Relaxed structures: Pnnm OsSb2(101) on P42/mnm SnO2(100)

2 cells of OsSb2(101) on 6 of SnO2(100), with [11-1] along [010]; the film is strained by +1.1% and −0.4% in the plane and −0.1% along its normal. The learned potential PET-MAD placed the film on the substrate, for up to three pairs of terminations. DFT then relaxed up to 6 Å on each side of the interface, with the rest of the substrate held and the rest of the film rigid, and the same atoms of each slab alone.

The interface (96 O, 32 Os, 64 Sb and 48 Sn atoms), relaxed in r2SCAN+rVV10:
240
Lattice="0 9.5039 0 -9.6145 0 0 0 0 56" pbc="T T F"
O -6.41 1.725 7.422
O -3.206 1.725 7.422
O -0.001 1.725 7.422
O -6.41 6.477 7.422
O -3.206 6.477 7.422
O -0.001 6.477 7.422
Sn -8.013 2.321 8.457
Sn -4.808 2.321 8.457
Sn -1.603 2.321 8.457
Sn -8.013 7.073 8.457
Sn -4.808 7.073 8.457
Sn -1.603 7.073 8.457
O -6.41 3.425 9.316
O -3.205 3.425 9.316
O 0 3.425 9.316
O -6.41 8.177 9.316
O -3.205 8.177 9.316
O 0 8.177 9.316
O -8.013 0.973 9.974
O -4.809 0.973 9.974
O -1.604 0.973 9.974
O -8.013 5.725 9.974
O -4.809 5.725 9.974
O -1.604 5.725 9.974
Sn -6.411 0.005 10.858
Sn -3.206 0.005 10.858
Sn -0.001 0.005 10.858
Sn -6.411 4.757 10.858
Sn -3.206 4.757 10.858
Sn -0.001 4.757 10.858
O -8.013 3.822 11.766
O -4.809 3.822 11.766
O -1.604 3.822 11.766
O -8.013 8.574 11.766
O -4.809 8.574 11.766
O -1.604 8.574 11.766
O -6.41 1.451 12.318
O -3.205 1.451 12.318
O 0 1.451 12.318
O -6.41 6.203 12.318
O -3.205 6.203 12.318
O 0 6.203 12.318
Sn -8.012 2.376 13.23
Sn -4.807 2.376 13.23
Sn -1.602 2.376 13.23
Sn -8.012 7.128 13.23
Sn -4.807 7.128 13.23
Sn -1.602 7.128 13.23
O -6.41 3.3 14.154
O -3.205 3.3 14.154
O 0 3.3 14.154
O -6.41 8.052 14.154
O -3.205 8.052 14.154
O 0 8.052 14.154
O -8.012 0.923 14.683
O -4.807 0.923 14.683
O -1.602 0.923 14.683
O -8.012 5.676 14.683
O -4.807 5.676 14.683
O -1.602 5.676 14.683
Sn -6.41 0 15.606
Sn -3.205 0 15.606
Sn 0 0 15.606
Sn -6.41 4.752 15.606
Sn -3.205 4.752 15.606
Sn 0 4.752 15.606
O -8.012 3.828 16.53
O -4.807 3.828 16.53
O -1.602 3.828 16.53
O -8.012 8.58 16.53
O -4.807 8.58 16.53
O -1.602 8.58 16.53
O -6.41 1.452 17.059
O -3.205 1.452 17.059
O 0 1.452 17.059
O -6.41 6.204 17.059
O -3.205 6.204 17.059
O 0 6.204 17.059
Sn -8.012 2.376 17.982
Sn -4.807 2.376 17.982
Sn -1.602 2.376 17.982
Sn -8.012 7.128 17.982
Sn -4.807 7.128 17.982
Sn -1.602 7.128 17.982
O -6.41 3.3 18.906
O -3.205 3.3 18.906
O 0 3.3 18.906
O -6.41 8.052 18.906
O -3.205 8.052 18.906
O 0 8.052 18.906
O -8.012 0.923 19.435
O -4.807 0.923 19.435
O -1.602 0.923 19.435
O -8.012 5.676 19.435
O -4.807 5.676 19.435
O -1.602 5.676 19.435
Sn -6.41 0 20.358
Sn -3.205 0 20.358
Sn 0 0 20.358
Sn -6.41 4.752 20.358
Sn -3.205 4.752 20.358
Sn 0 4.752 20.358
O -1.601 3.818 21.202
O -1.594 8.586 21.228
O -8 3.827 21.313
O -4.83 3.811 21.275
O -8.003 8.591 21.317
O -4.82 8.585 21.314
O -9.574 1.433 21.813
O -3.24 1.4 21.835
O -9.539 6.2 21.809
O -3.281 6.224 21.769
O -6.437 1.46 21.87
O -6.391 6.193 21.898
Sn -1.609 2.369 22.599
Sn -1.607 7.101 22.564
Sn -8.008 2.385 22.823
Sn -4.855 2.394 22.773
Sn -4.817 7.142 22.841
Sn -7.951 7.176 22.811
O -3.197 3.374 23.44
O -0.068 3.347 23.537
O -0.07 8 23.62
O -3.114 8.066 23.578
O -6.431 3.325 23.846
O -1.697 5.565 23.846
O -6.364 8.102 23.81
O -1.505 1.019 24.118
O -4.806 0.995 24.279
O -8.004 5.756 24.337
O -8.032 0.983 24.381
O -4.808 5.679 24.442
Sn -0.114 4.875 24.848
Sn -3.113 0.097 24.896
Sn -3.186 4.657 25.011
Sn -9.581 9.404 25.055
Sn -6.364 0.015 25.524
Sn -6.549 4.685 25.499
O -8.571 3.702 25.948
O -8.176 8.226 25.905
O -3.419 2.928 25.99
O -4.381 8.499 25.955
O -1.611 5.134 26.244
O -1.577 9.093 26.204
Sb -7.596 7.462 27.804
Sb -2.745 2.645 27.866
Sb -8.837 3.937 27.972
Sb -4.127 8.703 27.981
Os -6.485 5.072 28.206
Os -6.439 0.252 28.331
Os -1.721 0.277 28.317
Os -1.575 4.975 28.377
Sb -8.891 1.203 28.636
Sb -4.043 5.96 28.635
Sb -5.47 2.646 28.671
Sb -0.684 7.384 28.711
Sb -2.947 0.356 30.628
Sb -1.589 3.73 30.638
Sb -7.73 5.121 30.592
Sb -6.405 8.49 30.619
Os -5.357 1.383 31.091
Os -0.522 1.362 31.068
Os -5.322 6.117 31.053
Os -0.527 6.132 31.08
Sb -7.747 2.392 31.562
Sb -4.298 3.745 31.572
Sb -2.926 7.144 31.573
Sb -9.108 8.499 31.577
Sb -5.276 0.062 33.401
Sb -1.834 1.411 33.397
Sb -0.469 4.814 33.401
Sb -6.641 6.163 33.397
Os -9.032 2.446 33.911
Os -4.226 2.447 33.91
Os -9.033 7.199 33.91
Os -4.224 7.197 33.911
Sb -7.984 0.078 34.421
Sb -6.618 3.491 34.428
Sb -3.176 4.829 34.421
Sb -1.811 8.243 34.428
Sb -4.184 1.142 36.234
Sb -0.742 2.491 36.231
Sb -8.992 5.893 36.234
Sb -5.549 7.243 36.231
Os -7.94 3.525 36.745
Os -3.134 3.526 36.744
Os -7.941 8.278 36.744
Os -3.133 8.277 36.745
Sb -6.892 1.157 37.254
Sb -5.526 4.57 37.261
Sb -2.084 5.909 37.254
Sb -0.719 9.322 37.261
Sb -3.092 2.221 39.068
Sb -9.264 3.57 39.064
Sb -7.9 6.973 39.068
Sb -4.457 8.322 39.064
Os -6.848 4.604 39.578
Os -2.042 4.606 39.577
Os -6.849 9.357 39.577
Os -2.041 9.356 39.578
Sb -9.242 0.897 40.094
Sb -5.8 2.236 40.087
Sb -4.434 5.649 40.094
Sb -0.993 6.988 40.087
Sb -2.001 3.3 41.901
Sb -8.172 4.649 41.897
Sb -6.808 8.052 41.901
Sb -3.365 9.401 41.897
Os -5.758 0.933 42.41
Os -0.949 0.932 42.411
Os -5.756 5.684 42.411
Os -0.95 5.685 42.41
Sb -8.15 1.977 42.928
Sb -4.708 3.316 42.92
Sb -3.342 6.729 42.928
Sb -9.515 8.068 42.92
Sb -2.229 1.01 44.765
Sb -0.872 4.411 44.765
Sb -7.037 5.761 44.765
Sb -5.68 9.163 44.765
Os -9.466 2.031 45.235
Os -4.634 2.008 45.234
Os -9.441 6.76 45.234
Os -4.659 6.783 45.235
Sb -7.017 3.062 45.71
Sb -3.582 4.426 45.709
Sb -2.209 7.814 45.71
Sb -8.389 9.178 45.709
Sb -4.474 0.802 47.788
Sb -1.061 2.19 47.787
Sb -9.281 5.554 47.788
Sb -5.868 6.942 47.787
Os -8.208 3.121 47.952
Os -3.528 3.243 47.957
Os -3.401 7.873 47.952
Os -8.335 7.995 47.957
Sb -7.3 0.784 48.534
Sb -5.888 4.129 48.522
Sb -2.492 5.536 48.534
Sb -1.081 8.881 48.522

The strained slab of Pnnm OsSb2(101) alone (32 Os and 64 Sb atoms), relaxed in r2SCAN+rVV10:
96
Lattice="0 9.5039 0 -9.6145 0 0 0 0 34.56" pbc="T T F"
Sb -2.682 2.695 6.856
Sb -8.899 4.096 6.896
Sb -7.489 7.447 6.856
Sb -4.092 8.848 6.896
Os -6.437 0.236 7.509
Os -1.766 0.372 7.534
Os -1.63 4.988 7.509
Os -6.574 5.124 7.534
Sb -8.915 1.257 7.706
Sb -5.536 2.678 7.697
Sb -4.108 6.009 7.706
Sb -0.729 7.429 7.697
Sb -1.563 3.785 9.734
Sb -6.37 8.537 9.734
Sb -2.972 0.429 9.75
Sb -7.779 5.181 9.751
Os -0.495 1.442 10.198
Os -5.341 1.474 10.205
Os -5.302 6.194 10.198
Os -0.533 6.226 10.205
Sb -7.74 2.444 10.688
Sb -4.308 3.817 10.683
Sb -2.932 7.196 10.688
Sb -9.115 8.569 10.683
Sb -5.277 0.136 12.519
Sb -1.835 1.486 12.515
Sb -0.47 4.888 12.519
Sb -6.642 6.237 12.515
Os -9.033 2.52 13.029
Os -4.227 2.521 13.028
Os -9.034 7.273 13.028
Os -4.226 7.272 13.029
Sb -7.984 0.152 13.539
Sb -6.619 3.565 13.546
Sb -3.177 4.904 13.539
Sb -1.812 8.317 13.546
Sb -0.743 2.565 15.348
Sb -5.55 7.317 15.348
Sb -4.185 1.216 15.352
Sb -8.993 5.968 15.352
Os -7.941 3.599 15.862
Os -3.135 3.6 15.862
Os -7.942 8.352 15.862
Os -3.134 8.351 15.862
Sb -6.893 1.231 16.372
Sb -5.527 4.644 16.379
Sb -2.085 5.983 16.372
Sb -0.72 9.396 16.379
Sb -3.094 2.295 18.185
Sb -9.265 3.644 18.182
Sb -7.901 7.047 18.185
Sb -4.458 8.396 18.182
Os -6.849 4.678 18.696
Os -2.043 4.68 18.695
Os -6.851 9.432 18.695
Os -2.042 9.43 18.696
Sb -9.242 0.972 19.212
Sb -5.801 2.31 19.205
Sb -4.435 5.724 19.212
Sb -0.994 7.062 19.205
Sb -2.002 3.374 21.019
Sb -8.174 4.724 21.015
Sb -6.809 8.126 21.019
Sb -3.366 9.476 21.015
Os -5.759 1.007 21.528
Os -0.95 1.006 21.529
Os -5.757 5.758 21.529
Os -0.951 5.759 21.528
Sb -8.151 2.051 22.045
Sb -4.709 3.39 22.038
Sb -3.343 6.803 22.045
Sb -9.516 8.142 22.038
Sb -2.23 1.084 23.883
Sb -0.873 4.485 23.883
Sb -7.038 5.836 23.883
Sb -5.681 9.237 23.883
Os -9.467 2.105 24.352
Os -4.635 2.083 24.352
Os -9.442 6.835 24.352
Os -4.659 6.857 24.352
Sb -7.018 3.136 24.828
Sb -3.582 4.5 24.827
Sb -2.211 7.888 24.828
Sb -8.39 9.252 24.827
Sb -4.475 0.877 26.906
Sb -1.062 2.265 26.905
Sb -9.282 5.629 26.906
Sb -5.869 7.016 26.905
Os -8.209 3.195 27.07
Os -3.529 3.317 27.075
Os -3.402 7.947 27.07
Os -8.336 8.069 27.075
Sb -5.889 4.203 27.639
Sb -1.082 8.955 27.639
Sb -7.301 0.858 27.651
Sb -2.493 5.61 27.651
